Relaxed structures: I41md NbAs(001) on F-43m ZnS(100)

5 cells of NbAs(001) on 4 of ZnS(100), with [2-10] along [01-1]; the film is strained by −1.7% and −1.7% in the plane and +1.9% along its normal. The learned potential PET-MAD placed the film on the substrate, for up to three pairs of terminations. DFT then relaxed up to 6 Å on each side of the interface, with the rest of the substrate held and the rest of the film rigid, and the same atoms of each slab alone.

The interface (20 As, 20 Nb, 28 S and 28 Zn atoms), relaxed in r2SCAN+rVV10:
96
Lattice="0 7.595 0 -7.595 0 0 0 0 43.2" pbc="T T F"
Zn -5.702 1.901 7.413
Zn -1.904 5.698 7.413
S -3.593 1.901 7.609
S -0.215 1.901 7.614
S -7.39 5.699 7.609
S -4.012 5.699 7.614
Zn -3.8 0.003 9
Zn -0.002 0.001 9
Zn -3.799 3.799 9
Zn -0.002 3.801 9
S -5.698 0.018 10.352
S -5.699 3.783 10.351
S -1.901 3.815 10.352
S -1.901 7.58 10.351
Zn -5.696 1.901 11.712
Zn -1.898 1.899 11.691
Zn -5.696 5.696 11.691
Zn -1.898 5.698 11.712
S -3.798 1.899 13.034
S 0 1.899 13.034
S -3.798 5.696 13.034
S 0 5.696 13.034
Zn -3.798 0 14.377
Zn 0 0 14.377
Zn -3.798 3.798 14.377
Zn 0 3.798 14.377
S -5.696 0 15.719
S -1.899 0 15.719
S -5.696 3.798 15.719
S -1.899 3.798 15.719
Zn -5.696 1.899 17.062
Zn -1.899 1.899 17.062
Zn -5.696 5.696 17.062
Zn -1.899 5.696 17.062
S -3.798 1.899 18.405
S 0 1.899 18.405
S -3.798 5.696 18.405
S 0 5.696 18.405
Zn -3.759 0.009 19.723
Zn -3.789 3.789 19.741
Zn -7.519 7.594 19.749
Zn -0.124 3.802 19.756
S -1.857 0.072 21.041
S -5.749 3.823 20.963
S -5.611 7.555 21.116
S -1.972 3.767 21.215
Zn -5.738 1.921 22.283
Zn -1.894 5.825 22.392
Zn -5.502 5.589 22.501
Zn -2.036 1.774 22.654
S -7.504 5.742 23.597
S -7.538 1.591 23.886
S -3.659 5.925 23.951
S -4.834 3.275 24.052
Zn -3.776 1.277 24.271
Zn -0.952 3.65 24.26
Nb -3.159 4.058 25.841
Nb -1.571 1.005 25.902
Nb -6.157 2.443 25.917
Nb -4.593 6.996 26.005
Nb -0.119 5.491 26.052
As -6.905 0.164 26.91
As -3.854 1.715 26.947
As -5.431 4.745 26.925
As -2.32 6.333 26.929
As -0.886 3.247 26.958
Nb -5.4 0.963 28.899
Nb -2.363 2.477 28.914
Nb -6.912 3.993 28.896
Nb -3.874 5.521 28.877
Nb -0.83 7.039 28.907
As -3.123 0.196 29.914
As -0.077 1.72 29.917
As -4.638 3.243 29.916
As -1.598 4.762 29.911
As -6.145 6.276 29.909
Nb -6.917 0.201 31.889
Nb -3.879 1.72 31.889
Nb -0.841 3.239 31.889
Nb -5.398 4.758 31.889
Nb -2.36 6.277 31.889
As -1.6 0.959 32.892
As -6.157 2.478 32.892
As -3.119 3.997 32.892
As -0.081 5.516 32.892
As -4.638 7.035 32.892
Nb -3.117 0.206 34.892
Nb -0.079 1.725 34.892
Nb -4.636 3.244 34.892
Nb -1.598 4.763 34.892
Nb -6.155 6.282 34.892
As -5.399 0.963 35.859
As -2.361 2.482 35.859
As -6.918 4.001 35.859
As -3.88 5.52 35.859
As -0.842 7.039 35.859

The strained slab of I41md NbAs(001) alone (20 As and 20 Nb atoms), relaxed in r2SCAN+rVV10:
40
Lattice="0 7.595 0 -7.595 0 0 0 0 23.04" pbc="T T F"
Nb -1.591 0.988 6.556
Nb -6.148 2.507 6.556
Nb -3.11 4.026 6.556
Nb -0.072 5.545 6.556
Nb -4.629 7.064 6.556
As -6.907 0.229 7.438
As -3.869 1.748 7.438
As -0.831 3.267 7.438
As -5.388 4.786 7.438
As -2.35 6.305 7.438
Nb -5.388 0.988 9.424
Nb -2.35 2.507 9.424
Nb -6.907 4.026 9.424
Nb -3.869 5.545 9.424
Nb -0.831 7.064 9.424
As -3.11 0.229 10.433
As -0.072 1.748 10.433
As -4.629 3.267 10.433
As -1.591 4.786 10.433
As -6.148 6.305 10.433
Nb -6.907 0.229 12.4
Nb -3.869 1.748 12.4
Nb -0.831 3.267 12.4
Nb -5.388 4.786 12.4
Nb -2.349 6.305 12.4
As -1.59 0.988 13.403
As -6.147 2.507 13.403
As -3.109 4.026 13.403
As -0.071 5.545 13.403
As -4.628 7.064 13.403
Nb -3.107 0.234 15.404
Nb -0.069 1.753 15.404
Nb -4.625 3.272 15.404
Nb -1.588 4.791 15.404
Nb -6.144 6.31 15.404
As -5.388 0.992 16.37
As -2.35 2.511 16.37
As -6.907 4.03 16.37
As -3.869 5.549 16.37
As -0.832 7.068 16.37

The interface (20 As, 20 Nb, 28 S and 28 Zn atoms), relaxed in r2SCAN+rVV10:
96
Lattice="0 7.595 0 -7.595 0 0 0 0 43.2" pbc="T T F"
S -0.004 1.899 6.643
S -3.802 5.696 6.643
Zn -0.004 0.452 8.253
Zn -0.002 3.349 8.251
Zn -3.801 4.25 8.253
Zn -3.8 7.146 8.251
S -5.699 0.003 9.514
S -1.905 0.003 9.516
S -5.702 3.801 9.516
S -1.901 3.8 9.514
Zn -5.673 1.902 10.869
Zn -1.927 1.902 10.87
Zn -5.725 5.699 10.87
Zn -1.876 5.699 10.869
S -3.8 1.899 12.225
S -0.003 1.899 12.196
S -3.8 5.696 12.196
S -0.003 5.697 12.225
Zn -3.798 0 13.552
Zn 0 0 13.552
Zn -3.798 3.798 13.552
Zn 0 3.798 13.552
S -5.696 0 14.894
S -1.899 0 14.894
S -5.696 3.798 14.894
S -1.899 3.798 14.894
Zn -5.696 1.899 16.237
Zn -1.899 1.899 16.237
Zn -5.696 5.696 16.237
Zn -1.899 5.696 16.237
S -3.798 1.899 17.579
S 0 1.899 17.579
S -3.798 5.696 17.579
S 0 5.696 17.579
Zn -3.798 0 18.922
Zn 0 0 18.922
Zn -3.798 3.798 18.922
Zn 0 3.798 18.922
S -5.697 0.108 20.234
S -1.899 3.694 20.234
S -1.903 0.047 20.288
S -5.692 3.755 20.288
Zn -1.88 5.624 21.448
Zn -5.718 5.772 21.449
Zn -5.644 1.879 21.756
Zn -1.955 1.924 21.757
S -3.798 5.702 22.698
S -0.002 5.7 22.761
S -0.002 1.903 23.094
S -3.801 1.904 23.233
Zn -7.218 3.921 24.3
Zn -4.369 4.091 24.328
Zn -3.23 7.317 24.328
Zn -0.383 7.481 24.302
S -1.973 4.497 24.979
S -5.628 6.909 24.974
Nb -0.011 1.916 26.574
Nb -6.07 5.024 26.61
Nb -1.544 6.396 26.613
Nb -4.604 0.389 26.788
Nb -3.01 3.439 26.794
As -2.23 1.136 27.609
As -5.385 2.69 27.609
As -0.677 4.176 27.705
As -3.808 5.712 27.701
As -6.936 7.248 27.7
Nb -6.093 1.165 29.642
Nb -1.524 2.664 29.643
Nb -4.569 4.187 29.629
Nb -3.048 7.238 29.629
Nb -0.01 5.713 29.675
As -0.774 0.402 30.667
As -3.809 1.914 30.653
As -6.843 3.427 30.667
As -2.291 4.95 30.659
As -5.325 6.475 30.658
Nb -2.29 1.155 32.639
Nb -5.328 2.674 32.639
Nb -0.771 4.193 32.639
Nb -3.809 5.712 32.639
Nb -6.847 7.231 32.639
As -4.567 0.395 33.642
As -0.01 1.914 33.642
As -3.048 3.433 33.642
As -6.086 4.952 33.642
As -1.529 6.471 33.642
Nb -0.776 0.393 35.642
Nb -3.814 1.912 35.642
Nb -6.852 3.431 35.642
Nb -2.295 4.95 35.642
Nb -5.333 6.469 35.642
As -6.09 1.156 36.609
As -1.533 2.675 36.609
As -4.571 4.194 36.609
As -0.014 5.713 36.609
As -3.052 7.232 36.609
